Relaxed structures from a DFT study of one added water molecule (whole or as two hydroxyls) in amorphous InGaZnO4 of low density (5.24 g/cm³)

They can include metastable forms and reference structures, such as a clean host or a free molecule. Learned potentials proposed many of the starting structures, and made any amorphous part.

A periodic cell (24 Ga, 2 H, 24 In, 97 O and 24 Zn atoms), relaxed in r2SCAN:
171
Lattice="13.1922 0 0 0 13.1922 0 0 0 13.1922" pbc="T T T"
O 3.651 1.829 0.021
Ga 8.227 0.83 0.45
O 9.797 6.881 0.44
O 6.225 8.248 0.397
O 12.303 11.669 0.504
O 2.679 12.622 0.461
O 11.538 2.611 0.585
In 11.585 0.461 0.706
Zn 12.957 3.905 0.757
O 0.516 0.789 1.035
O 7.328 5.324 0.986
O 0.062 5.784 0.977
Ga 9.977 3.445 1.1
Zn 7.136 11.294 1.338
O 8.535 2.357 1.412
O 1.475 9.771 1.483
In 1.05 11.848 1.557
O 5.336 12.219 1.569
O 3.328 4.591 1.705
Zn 4.445 6.241 1.68
O 8.24 12.797 1.823
In 4.045 0.62 1.931
H 10.212 9.66 1.986
O 2.787 7.285 2.06
Zn 5.986 8.594 2.326
Zn 0.969 2.095 2.382
O 10.306 4.682 2.415
In 1.538 5.64 2.446
In 10.497 6.866 2.388
O 4.309 9.595 2.589
O 10.901 0.276 2.693
Ga 7.447 5.75 2.723
O 10.094 9.08 2.749
Ga 2.613 8.97 2.754
O 5.461 1.978 2.879
O 0.423 3.849 2.859
O 7.013 10.128 2.86
O 2.753 1.875 2.984
Zn 7.357 2.342 2.957
Zn 4.072 3.356 3.028
O 5.829 6.689 2.962
O 0.126 11.838 3.402
O 3.101 12.358 3.366
Ga 9.173 13.108 3.41
O 7.298 4.166 3.637
In 4.931 11.28 3.615
O 8.835 6.525 3.745
O 11.998 7.453 3.68
Ga 12.263 0.038 3.933
Zn 8.474 9.587 4.019
O 0.334 1.374 4.2
O 8.608 1.434 4.314
Zn 10.032 4.744 4.347
Zn 11.462 9.152 4.354
O 1.88 9.262 4.425
O 6.064 12.859 4.412
O 1.377 6.191 4.457
O 4.163 4.394 4.615
O 8.95 11.667 4.562
In 2.301 0.522 4.733
Zn 5.026 6.068 4.703
Zn 5.43 1.382 4.906
In 0.013 3.371 4.939
Zn 0.837 10.809 4.916
Ga 12.811 6.444 4.958
O 11.823 4.939 5.104
O 4.303 7.702 5.343
O 7.296 8.505 5.293
Ga 7.218 4.16 5.441
O 11.268 13.134 5.418
O 9.871 9.41 5.478
O 5.342 10.556 5.634
O 3.701 1.665 5.734
Zn 8.16 6.828 5.742
In 2.295 7.652 5.67
O 12.351 10.197 5.721
In 7.127 11.656 5.724
Zn 10.594 11.361 5.854
O 6.687 2.53 6.008
Ga 3.439 3.484 6.047
O 8.992 4.587 5.979
O 6.467 5.727 6.037
Ga 5.63 8.786 5.966
O 1.474 12.284 6.049
Ga 8.221 1.492 6.147
O 1.639 3.787 6.174
O 0.136 7.415 6.493
O 12.41 2.67 6.791
O 7.648 13.187 7.001
In 11.343 1.028 7.182
Ga 9.316 9.081 7.17
O 9.49 2.216 7.329
Zn 12.483 9.117 7.394
O 4.349 4.048 7.518
O 8.966 7.319 7.484
O 7.999 10.431 7.487
Zn 0.641 3.399 7.826
Ga 9.294 4.032 7.777
Zn 5.974 5.067 7.846
O 2.598 7.175 7.764
Ga 1.242 12.181 7.831
O 10.442 12.383 7.775
O 5.619 8.553 7.854
Ga 0.879 6.662 8.095
O 10.716 9.601 8.284
Zn 8.558 12.267 8.379
O 13.079 0.169 8.504
O 0.382 10.614 8.465
O 7.748 4.756 8.587
Ga 6.834 9.626 8.722
O 0.244 5.136 8.805
O 2.757 12.553 8.771
O 10.326 4.881 9.143
In 4.168 7.729 9.148
O 13.075 7.872 9.106
In 11.718 11.507 9.141
O 1.822 2.787 9.216
O 4.979 5.767 9.445
In 8.699 6.516 9.435
In 3.742 3.861 9.467
O 3.064 9.482 9.61
O 6.069 11.024 9.583
Zn 2.705 1.063 9.673
Zn 11.904 6.302 9.768
O 8.003 8.709 9.819
In 4.047 11.309 9.752
O 4.394 1.925 9.916
In 1.02 9.287 10.14
Zn 9.962 9.299 10.142
Ga 12.994 0.939 10.247
O 8.584 12.369 10.267
O 9.504 2.107 10.407
O 12.397 2.652 10.38
H 8.565 2.323 10.459
O 10.397 7.307 10.595
O 11.643 10.206 10.734
O 11.534 13.067 10.658
In 0.804 4.007 10.773
Ga 9.786 0.326 10.985
In 10.781 3.807 10.96
O 2.684 4.826 11.003
O 5.411 8.02 10.958
O 1.367 0.666 11.16
Zn 6.834 12.159 11.171
O 4.666 12.57 11.338
O 12.39 5.287 11.437
In 5.749 5.712 11.411
O 7.755 6.285 11.394
In 5.207 1.619 11.752
O 1.462 7.836 11.806
O 5.229 3.767 11.901
In 7.295 8.967 11.908
O 0.945 10.495 11.88
O 9.295 9.403 12.145
O 7.009 0.762 12.274
Ga 10.457 8.018 12.365
Ga 12.326 10.386 12.418
O 9.582 4.197 12.596
Zn 0.033 6.81 12.588
O 6.609 10.866 12.645
Ga 4.638 8.081 12.655
O 3.61 9.57 12.744
O 9.816 0.401 12.8
O 1.3 3.119 12.815
Ga 1.859 1.153 12.877
In 3.322 4.067 12.871
Ga 8.553 5.678 12.946
O 4.33 6.281 12.908
O 12.086 8.57 12.965
Ga 1.803 9.225 12.956
In 4.438 11.44 13.089

A periodic cell (24 Ga, 2 H, 24 In, 97 O and 24 Zn atoms), relaxed in HSE06:
171
Lattice="13.1922 0 0 0 13.1922 0 0 0 13.1922" pbc="T T T"
O 3.655 1.806 0.024
Ga 8.235 0.84 0.443
O 9.807 6.86 0.437
O 6.203 8.267 0.377
O 12.297 11.669 0.482
O 2.663 12.612 0.472
O 11.545 2.601 0.646
In 11.576 0.459 0.723
Zn 12.976 3.891 0.768
O 0.505 0.782 1.028
O 7.346 5.334 0.985
O 0.132 5.761 0.953
Ga 9.985 3.45 1.111
Zn 7.125 11.31 1.338
O 8.537 2.365 1.404
O 1.481 9.775 1.464
In 1.017 11.84 1.525
O 5.317 12.213 1.559
O 3.339 4.586 1.693
Zn 4.442 6.244 1.654
O 8.243 12.809 1.815
In 4.044 0.608 1.947
H 10.184 9.641 1.983
O 2.79 7.281 2.076
Zn 5.971 8.601 2.309
Zn 0.974 2.072 2.394
O 10.298 4.69 2.424
In 1.559 5.629 2.447
In 10.443 6.865 2.401
O 4.302 9.597 2.618
O 10.905 0.241 2.702
Ga 7.434 5.739 2.723
Ga 2.61 8.97 2.746
O 10.074 9.068 2.747
O 5.458 1.965 2.884
O 0.45 3.84 2.869
O 5.824 6.685 2.949
O 7.007 10.128 2.85
O 2.757 1.86 2.983
Zn 7.357 2.339 2.95
Zn 4.071 3.348 3.031
O 0.158 11.851 3.39
O 3.149 12.375 3.403
Ga 9.168 13.098 3.41
O 7.279 4.159 3.635
In 4.945 11.278 3.621
O 11.949 7.422 3.692
O 8.812 6.512 3.752
Ga 12.275 0.027 3.935
Zn 8.46 9.59 4.024
O 0.342 1.364 4.21
O 8.613 1.424 4.313
Zn 10.055 4.737 4.361
O 1.371 6.209 4.442
Zn 11.447 9.13 4.361
O 1.88 9.252 4.418
O 6.072 12.849 4.419
O 4.146 4.4 4.612
O 8.937 11.667 4.569
In 2.309 0.513 4.742
Zn 5.032 6.069 4.699
Zn 5.429 1.372 4.912
In 0.033 3.359 4.939
Zn 0.845 10.808 4.913
Ga 12.81 6.435 4.952
O 11.848 4.917 5.105
O 7.291 8.507 5.303
Ga 7.23 4.154 5.435
O 4.304 7.693 5.371
O 11.286 13.12 5.419
O 9.867 9.416 5.488
O 5.359 10.559 5.636
O 3.695 1.669 5.729
In 2.297 7.65 5.657
O 12.355 10.187 5.706
In 7.126 11.668 5.737
Zn 8.141 6.828 5.758
Zn 10.596 11.355 5.859
O 6.7 2.528 6.004
Ga 3.438 3.485 6.044
O 8.997 4.574 5.98
O 6.467 5.705 6.038
Ga 5.628 8.791 5.97
Ga 8.228 1.491 6.145
O 1.483 12.279 6.056
O 1.642 3.791 6.171
O 0.134 7.408 6.486
O 12.428 2.645 6.781
O 7.656 -0.001 7.001
In 11.353 1.02 7.168
Ga 9.315 9.083 7.177
O 9.504 2.213 7.321
Zn 12.482 9.128 7.394
O 4.338 4.037 7.525
O 8.949 7.328 7.502
O 8.005 10.432 7.497
Zn 0.638 3.416 7.823
Ga 9.289 4.024 7.778
O 2.592 7.204 7.758
Ga 1.245 12.188 7.837
O 10.46 12.388 7.779
Zn 5.969 5.047 7.851
O 5.624 8.566 7.856
Ga 0.88 6.674 8.084
O 10.718 9.602 8.281
Zn 8.572 12.275 8.379
O 13.089 0.174 8.503
O 0.382 10.626 8.485
O 7.753 4.758 8.579
Ga 6.838 9.633 8.726
O 0.259 5.152 8.802
O 2.765 12.556 8.768
O 10.321 4.876 9.14
In 4.182 7.731 9.13
O 13.092 7.887 9.107
In 11.724 11.516 9.147
O 1.812 2.788 9.22
O 4.962 5.765 9.449
In 8.697 6.506 9.439
In 3.718 3.858 9.458
O 3.093 9.489 9.602
O 6.068 11.037 9.566
Zn 2.714 1.064 9.686
In 4.062 11.322 9.731
Zn 11.913 6.315 9.769
O 7.99 8.717 9.836
O 4.391 1.95 9.945
In 1.07 9.275 10.12
Zn 9.938 9.297 10.145
Ga 13 0.952 10.241
O 8.577 12.409 10.264
O 9.499 2.126 10.427
O 12.402 2.661 10.403
H 8.568 2.348 10.516
O 10.384 7.305 10.59
O 11.532 13.096 10.63
In 0.806 4.005 10.78
O 11.54 10.274 10.755
In 10.786 3.82 10.946
O 5.41 8.024 10.941
Ga 9.793 0.342 10.984
O 2.688 4.792 11.014
O 1.366 0.671 11.16
Zn 6.828 12.18 11.164
O 4.655 12.57 11.326
O 12.4 5.29 11.42
In 5.733 5.707 11.407
O 7.747 6.223 11.375
In 5.213 1.643 11.767
O 1.479 7.85 11.799
O 0.913 10.48 11.842
O 5.235 3.774 11.948
In 7.276 8.994 11.913
O 9.266 9.371 12.178
O 7.002 0.782 12.283
Ga 10.442 8.007 12.365
Ga 12.303 10.38 12.397
O 9.618 4.199 12.6
Zn 0.05 6.814 12.587
Ga 4.628 8.096 12.625
O 6.601 10.884 12.634
O 3.609 9.591 12.736
O 9.827 0.414 12.798
O 1.311 3.102 12.815
Ga 1.859 1.143 12.88
In 3.32 4.042 12.877
Ga 8.559 5.662 12.934
O 4.327 6.301 12.886
O 12.08 8.565 12.926
Ga 1.803 9.247 12.934
In 4.43 11.46 13.073

A periodic cell (24 Ga, 24 In, 96 O and 24 Zn atoms), relaxed in r2SCAN:
168
Lattice="13.1922 0 0 0 13.1922 0 0 0 13.1922" pbc="T T T"
O 3.66 1.797 0.039
O 6.186 8.188 0.422
Ga 8.201 0.708 0.457
O 11.555 2.494 0.503
O 9.871 6.783 0.457
O 2.709 12.586 0.511
O 12.337 11.609 0.578
In 11.575 0.362 0.672
Zn 12.909 3.859 0.763
Ga 9.966 3.259 1.033
O 7.336 5.272 0.957
O 0.528 0.74 1.057
O 12.939 5.842 1.171
O 8.476 2.267 1.375
Zn 7.152 11.179 1.369
O 1.492 9.753 1.569
In 1.08 11.833 1.649
O 3.305 4.573 1.727
Zn 4.472 6.191 1.701
O 5.317 12.087 1.667
In 4.071 0.567 1.942
O 8.221 12.701 1.855
O 2.771 7.248 2.06
In 10.983 6.373 2.173
Zn 6.005 8.522 2.346
Zn 0.972 2.068 2.376
O 10.421 4.359 2.423
In 1.522 5.614 2.452
O 10.879 0.24 2.691
Ga 7.576 5.783 2.664
O 4.341 9.493 2.741
O 0.442 3.833 2.836
Ga 2.615 8.919 2.818
O 7.227 9.913 2.805
O 5.461 1.964 2.894
Zn 7.359 2.357 2.946
O 2.755 1.812 2.982
Zn 4.033 3.314 3.036
O 5.885 6.614 2.967
O 3.011 12.308 3.391
Ga 9.164 13.045 3.418
O 9.095 6.523 3.456
O 0.094 11.838 3.474
O 7.471 4.19 3.639
O 11.991 7.529 3.632
In 4.818 11.251 3.699
Ga 12.225 0.056 3.953
O 0.309 1.39 4.201
Zn 8.375 9.466 4.199
O 8.544 1.365 4.293
Zn 9.921 4.787 4.303
O 1.352 6.214 4.446
O 1.853 9.246 4.483
O 5.953 12.82 4.486
O 4.151 4.363 4.612
O 8.948 11.639 4.642
Zn 5.03 6.035 4.678
Zn 11.591 9.01 4.658
In 2.254 0.514 4.757
Zn 5.392 1.393 4.911
In 13.156 3.378 4.941
Ga 12.794 6.465 4.946
O 11.787 4.972 4.968
Zn 0.82 10.813 4.971
Ga 7.197 4.152 5.427
O 4.286 7.647 5.364
O 7.299 8.297 5.375
O 9.866 9.31 5.425
O 11.247 0.007 5.456
O 5.411 10.454 5.626
O 3.658 1.666 5.739
In 2.284 7.627 5.718
In 7.105 11.679 5.774
O 12.329 10.243 5.875
Zn 10.592 11.432 5.92
O 6.671 2.522 5.981
O 8.946 4.716 6.016
Zn 8.143 6.687 6.01
Ga 5.635 8.688 6.012
Ga 8.205 1.48 6.123
Ga 3.399 3.486 6.057
O 6.395 5.667 6.069
O 1.457 12.281 6.1
O 1.601 3.818 6.166
O 0.091 7.412 6.505
O 12.39 2.703 6.806
O 7.646 0.01 7.038
O 9.484 2.282 7.207
Ga 9.34 9.094 7.186
In 11.312 1.074 7.255
O 4.309 4.032 7.531
O 7.995 10.406 7.47
O 9.056 7.342 7.583
Zn 12.493 9.136 7.555
Zn 0.636 3.392 7.848
Ga 9.252 4.024 7.824
O 2.566 7.157 7.796
O 10.442 12.405 7.822
Zn 5.937 5.019 7.882
O 5.614 8.521 7.896
Ga 1.208 12.187 7.886
Ga 0.84 6.653 8.122
O 10.695 9.645 8.321
Zn 8.548 12.319 8.439
O 13.054 0.181 8.553
O 7.728 4.815 8.587
O 0.37 10.629 8.565
Ga 6.838 9.62 8.737
O 0.215 5.13 8.837
O 2.748 12.538 8.792
O 13.071 7.871 9.148
O 1.835 2.784 9.214
O 10.309 4.866 9.17
In 4.158 7.691 9.189
In 11.691 11.531 9.24
In 3.733 3.832 9.491
O 4.964 5.73 9.487
In 8.722 6.508 9.502
O 6.064 11.03 9.57
Zn 2.7 1.052 9.689
O 3.056 9.444 9.664
Zn 11.877 6.209 9.844
In 4.034 11.286 9.773
O 4.398 1.899 9.925
O 7.986 8.705 9.85
O 9.596 1.994 10.165
In 1.016 9.257 10.219
Zn 9.937 9.308 10.193
Ga 12.99 0.917 10.319
O 8.662 12.258 10.313
O 12.464 2.649 10.385
O 10.414 7.308 10.625
In 0.801 4.003 10.816
O 11.647 10.155 10.785
O 11.595 13.006 10.815
Ga 9.786 0.398 10.947
In 10.667 3.572 10.882
O 2.687 4.793 11.035
O 5.39 7.978 10.989
O 1.395 0.676 11.197
Zn 6.89 12.085 11.188
In 5.772 5.662 11.448
O 7.765 6.29 11.439
O 4.623 12.524 11.357
O 12.415 5.264 11.524
In 5.228 1.579 11.746
O 5.239 3.722 11.928
O 1.443 7.777 11.922
In 7.275 8.89 11.942
O 0.946 10.449 11.951
O 9.264 9.352 12.189
O 6.916 0.598 12.361
Ga 10.442 7.993 12.409
Ga 12.317 10.35 12.475
O 9.614 4.127 12.588
Zn 13.141 6.779 12.628
Ga 4.603 8.027 12.677
O 6.59 10.799 12.668
O 9.784 0.347 12.792
O 3.599 9.524 12.83
Ga 1.879 1.106 12.921
O 1.294 3.145 12.901
In 3.338 4.025 12.891
Ga 8.602 5.605 12.948
O 4.327 6.22 12.934
O 12.07 8.539 13.028
Ga 1.791 9.185 13.042
In 4.461 11.4 13.102

A periodic cell (24 Ga, 2 H, 24 In, 97 O and 24 Zn atoms), relaxed in r2SCAN:
171
Lattice="13.1922 0 0 0 13.1922 0 0 0 13.1922" pbc="T T T"
O 3.671 1.849 0.056
Ga 8.224 0.761 0.433
O 11.512 2.699 0.384
O 9.928 6.759 0.383
O 6.162 8.296 0.415
O 2.712 12.642 0.529
In 11.58 0.504 0.585
O 12.22 11.66 0.597
Zn 12.947 3.976 0.779
O 7.205 5.381 0.909
O 0.494 0.811 1.016
Ga 9.921 3.353 1.123
O 12.905 5.936 1.223
Zn 7.22 11.193 1.449
O 8.517 2.255 1.462
O 1.442 9.828 1.562
In 1.046 11.901 1.593
Zn 4.402 6.274 1.741
O 5.381 12.139 1.659
O 3.282 4.63 1.773
O 8.372 12.716 1.789
In 4.096 0.592 1.966
O 2.7 7.329 2.058
H 11.167 10.723 2.126
In 10.893 6.515 2.204
Zn 5.948 8.625 2.329
Zn 1.014 2.129 2.356
O 10.321 4.49 2.5
In 1.487 5.688 2.494
O 10.977 0.464 2.62
Ga 7.452 5.893 2.623
O 4.284 9.589 2.682
O 0.429 3.878 2.814
Ga 2.571 8.998 2.823
O 10.634 10.211 2.767
O 5.462 1.979 2.911
O 7.218 9.947 2.949
O 2.774 1.858 2.97
Zn 7.321 2.457 2.953
O 5.79 6.732 2.995
Zn 4.06 3.359 3.076
O 8.906 6.934 3.142
H 10.001 10.828 3.231
Ga 9.257 0.076 3.347
O 0.128 11.941 3.442
O 3.11 12.365 3.429
O 7.229 4.309 3.561
O 11.934 7.561 3.669
In 4.891 11.275 3.703
Ga 12.289 0.187 3.91
Zn 8.36 8.686 3.962
O 0.393 1.475 4.206
O 8.658 1.555 4.273
Zn 10.069 4.599 4.398
Zn 11.423 9.244 4.383
O 6.158 12.797 4.37
O 1.315 6.242 4.497
O 1.824 9.287 4.493
O 9.238 11.766 4.455
O 4.152 4.4 4.654
In 2.294 0.546 4.763
Zn 5.074 6.059 4.764
Zn 5.484 1.293 4.925
In 0.086 3.456 4.97
O 11.871 4.994 5.003
Ga 12.751 6.569 4.98
Zn 0.772 10.853 4.954
O 9.733 9.203 5.338
O 11.317 0.15 5.408
Ga 7.212 4.152 5.38
O 4.268 7.684 5.384
O 7.244 8.063 5.436
In 7.378 11.515 5.486
O 5.561 10.449 5.568
O 3.749 1.639 5.725
In 2.275 7.66 5.733
O 8.906 4.767 5.809
O 12.261 10.282 5.793
Zn 10.694 11.551 5.87
O 6.718 2.503 5.956
Ga 5.649 8.691 6.026
Ga 8.271 1.505 6.114
Ga 3.502 3.454 6.098
O 1.455 12.305 6.086
O 1.704 3.801 6.221
O 6.344 5.555 6.207
Zn 8.12 6.535 6.223
O 0.091 7.471 6.55
O 12.462 2.755 6.817
O 7.774 13.096 6.8
Ga 9.359 9.053 7.114
In 11.394 1.118 7.23
O 9.489 2.209 7.363
O 8.03 10.39 7.417
Zn 12.473 9.159 7.472
O 4.369 3.9 7.621
O 9.047 7.335 7.694
O 2.566 7.17 7.814
O 10.49 12.436 7.756
Zn 0.695 3.431 7.878
O 5.597 8.594 7.909
Ga 1.234 12.195 7.874
Zn 6.015 4.842 7.982
Ga 0.837 6.697 8.167
O 10.704 9.649 8.265
Zn 8.552 12.281 8.307
O 13.104 0.218 8.537
O 0.363 10.643 8.53
Ga 9.204 3.441 8.741
Ga 6.865 9.666 8.712
O 7.763 4.612 8.797
O 2.76 12.54 8.803
O 0.227 5.16 8.887
In 4.177 7.697 9.179
O 13.064 7.893 9.199
In 11.687 11.552 9.19
O 1.844 2.797 9.279
O 10.321 4.812 9.515
O 4.999 5.737 9.494
In 8.789 6.418 9.55
In 3.764 3.846 9.572
O 6.088 11.068 9.57
Zn 2.718 1.05 9.704
O 3.061 9.462 9.668
In 4.058 11.291 9.783
Zn 11.893 6.212 9.905
O 7.989 8.791 9.872
O 4.41 1.892 9.951
Zn 9.933 9.298 10.135
O 9.566 2.291 10.219
In 1.025 9.295 10.21
O 8.577 12.496 10.186
Ga 13.02 0.954 10.291
O 12.478 2.672 10.472
O 10.446 7.361 10.632
O 11.512 13.136 10.677
Ga 9.736 0.558 10.828
In 0.839 4.036 10.832
O 11.574 10.25 10.776
O 5.367 8.006 10.996
O 2.7 4.858 11.067
O 1.393 0.673 11.213
Zn 6.88 12.146 11.168
In 10.867 3.673 11.296
O 7.755 6.373 11.437
O 4.638 12.543 11.373
In 5.765 5.726 11.474
O 12.455 5.277 11.629
In 5.223 1.616 11.778
O 5.21 3.772 11.901
O 1.429 7.841 11.942
In 7.272 8.966 11.926
O 0.896 10.514 11.944
O 9.261 9.406 12.214
O 6.944 0.678 12.345
Ga 10.433 8.054 12.404
Ga 12.269 10.406 12.456
O 9.803 0.585 12.678
O 9.439 4.138 12.693
Zn 13.145 6.867 12.704
Ga 4.58 8.083 12.678
O 6.65 10.882 12.687
O 3.579 9.593 12.81
Ga 1.902 1.162 12.917
O 1.311 3.189 12.921
In 3.348 4.093 12.936
Ga 8.536 5.696 12.972
O 4.31 6.28 12.965
O 12.053 8.614 13.04
Ga 1.772 9.264 13.039
In 4.51 11.429 13.127

A periodic cell (24 Ga, 2 H, 24 In, 97 O and 24 Zn atoms), relaxed in HSE06:
171
Lattice="13.1922 0 0 0 13.1922 0 0 0 13.1922" pbc="T T T"
O 3.671 1.835 0.063
Ga 8.232 0.771 0.427
O 11.522 2.685 0.435
O 9.953 6.714 0.358
O 6.136 8.316 0.387
O 2.697 12.639 0.548
In 11.575 0.506 0.606
O 12.221 11.665 0.57
Zn 12.955 3.967 0.798
O 7.221 5.387 0.895
O 0.488 0.81 1.014
Ga 9.932 3.353 1.132
O 12.92 5.928 1.23
Zn 7.215 11.209 1.446
O 8.522 2.262 1.456
O 1.447 9.836 1.542
In 1.012 11.895 1.558
O 5.363 12.136 1.649
Zn 4.383 6.283 1.718
O 3.276 4.632 1.765
O 8.373 12.729 1.784
In 4.094 0.58 1.987
O 2.685 7.328 2.067
H 11.14 10.711 2.143
In 10.87 6.506 2.197
Zn 5.932 8.627 2.306
Zn 1.024 2.115 2.368
O 10.323 4.493 2.51
In 1.488 5.685 2.499
O 10.984 0.431 2.632
Ga 7.446 5.895 2.606
O 4.276 9.589 2.701
O 0.45 3.871 2.831
Ga 2.564 9.002 2.813
O 10.614 10.209 2.789
O 5.462 1.972 2.912
Zn 7.32 2.464 2.943
O 7.207 9.94 2.924
O 2.781 1.846 2.975
O 5.782 6.727 2.972
Zn 4.057 3.355 3.075
O 8.894 6.949 3.096
Ga 9.256 0.063 3.35
H 9.99 10.825 3.259
O 0.161 11.948 3.429
O 3.167 12.383 3.473
O 7.229 4.317 3.552
O 11.904 7.518 3.679
In 4.915 11.266 3.702
Ga 12.307 0.175 3.913
Zn 8.34 8.68 3.956
O 0.407 1.462 4.217
O 8.671 1.545 4.271
Zn 10.111 4.586 4.418
Zn 11.396 9.205 4.394
O 6.171 12.788 4.374
O 1.32 6.256 4.491
O 1.825 9.278 4.488
O 9.231 11.762 4.469
O 4.149 4.401 4.653
In 2.307 0.534 4.776
Zn 5.084 6.063 4.759
Zn 5.487 1.286 4.925
In 0.11 3.434 4.978
O 11.904 4.966 5.03
Ga 12.76 6.551 4.981
Zn 0.775 10.85 4.952
O 11.345 0.131 5.413
Ga 7.225 4.157 5.366
O 4.27 7.675 5.409
O 7.221 8.038 5.416
O 9.715 9.17 5.353
In 7.377 11.536 5.509
O 5.584 10.447 5.561
O 3.749 1.639 5.721
In 2.28 7.662 5.722
O 8.908 4.784 5.791
O 12.259 10.264 5.775
O 6.739 2.507 5.937
Zn 10.704 11.545 5.876
Ga 5.651 8.694 6.025
Ga 8.283 1.509 6.107
Ga 3.507 3.453 6.091
O 1.46 12.299 6.093
O 1.712 3.801 6.222
O 6.344 5.534 6.209
Zn 8.105 6.536 6.24
O 0.09 7.463 6.547
O 12.481 2.728 6.813
O 7.78 13.111 6.806
Ga 9.348 9.052 7.129
In 11.408 1.106 7.22
O 9.509 2.204 7.353
O 8.033 10.398 7.42
Zn 12.472 9.168 7.471
O 4.364 3.88 7.624
O 8.981 7.353 7.736
O 2.565 7.196 7.808
O 10.507 12.435 7.763
Zn 0.693 3.447 7.878
O 5.605 8.612 7.908
Ga 1.234 12.204 7.88
Zn 6.015 4.817 7.983
Ga 0.842 6.709 8.157
O 10.704 9.641 8.258
Zn 8.565 12.297 8.311
O 13.111 0.225 8.54
O 0.36 10.655 8.547
Ga 9.211 3.42 8.736
Ga 6.858 9.698 8.716
O 7.776 4.586 8.781
O 2.761 12.55 8.802
O 0.245 5.175 8.887
In 4.196 7.699 9.156
O 13.086 7.906 9.2
In 11.69 11.555 9.198
O 1.832 2.799 9.286
O 10.329 4.802 9.502
O 4.984 5.727 9.493
O 6.072 11.117 9.527
In 3.736 3.848 9.553
In 8.798 6.372 9.552
Zn 2.732 1.053 9.726
O 3.085 9.47 9.657
In 4.059 11.307 9.768
Zn 11.905 6.224 9.907
O 7.965 8.87 9.911
O 4.406 1.929 9.995
Zn 9.905 9.297 10.137
O 9.579 2.295 10.219
In 1.072 9.281 10.193
O 8.562 12.537 10.185
Ga 13.025 0.961 10.29
O 12.486 2.674 10.508
O 10.428 7.359 10.621
O 11.513 13.152 10.653
Ga 9.745 0.564 10.834
In 0.843 4.032 10.846
O 11.471 10.308 10.796
O 5.36 8.001 10.973
O 2.707 4.821 11.079
O 1.392 0.682 11.221
Zn 6.856 12.178 11.152
In 10.871 3.686 11.277
O 7.748 6.309 11.405
O 4.62 12.541 11.366
In 5.745 5.728 11.47
O 12.465 5.282 11.615
In 5.235 1.659 11.806
O 1.438 7.849 11.941
In 7.258 9.007 11.939
O 0.864 10.495 11.906
O 5.23 3.788 11.976
O 9.235 9.369 12.277
O 6.937 0.702 12.354
Ga 10.419 8.036 12.4
Ga 12.244 10.399 12.437
Ga 4.565 8.098 12.642
O 9.814 0.587 12.683
O 9.468 4.123 12.691
Zn 13.154 6.869 12.714
O 6.635 10.908 12.673
O 3.574 9.612 12.795
Ga 1.902 1.158 12.925
O 1.32 3.186 12.932
In 3.349 4.077 12.945
Ga 8.541 5.671 12.948
O 4.3 6.302 12.946
O 12.043 8.609 13.008
Ga 1.769 9.281 13.02
In 4.499 11.447 13.116
